Relaxed structures: I41/amd Sn(110) on P3121 Te(10-10)

4 cells of Sn(110) on 2 of Te(10-10), with [1-1-1] along [1-210]; the film is strained by +1.4% and −0.3% in the plane and −0.3% along its normal. The learned potential PET-MAD placed the film on the substrate, for up to three pairs of terminations. DFT then relaxed up to 6 Å on each side of the interface, with the rest of the substrate held and the rest of the film rigid, and the same atoms of each slab alone.

The strained slab of I41/amd Sn(110) alone (Sn24), relaxed in r2SCAN+rVV10:
24
Lattice="4.4666 0 0 0 11.9007 0 0 0 24" pbc="T T F"
Sn 3.601 2.159 6.898
Sn 2.482 5.133 6.897
Sn 1.367 8.11 6.899
Sn 0.251 11.085 6.898
Sn 1.314 2.847 8.803
Sn 0.196 5.822 8.802
Sn 3.548 8.798 8.803
Sn 2.431 11.773 8.803
Sn 4.28 1.024 10.939
Sn 3.163 3.999 10.938
Sn 2.046 6.974 10.938
Sn 0.93 9.95 10.939
Sn 2.022 1.339 13.008
Sn 0.905 4.314 13.008
Sn 4.255 7.29 13.008
Sn 3.139 10.265 13.008
Sn 3.706 2.817 15.125
Sn 2.589 5.793 15.125
Sn 1.473 8.768 15.125
Sn 0.356 11.743 15.125
Sn 1.472 2.839 17.093
Sn 0.355 5.814 17.093
Sn 3.705 8.789 17.093
Sn 2.588 11.765 17.093
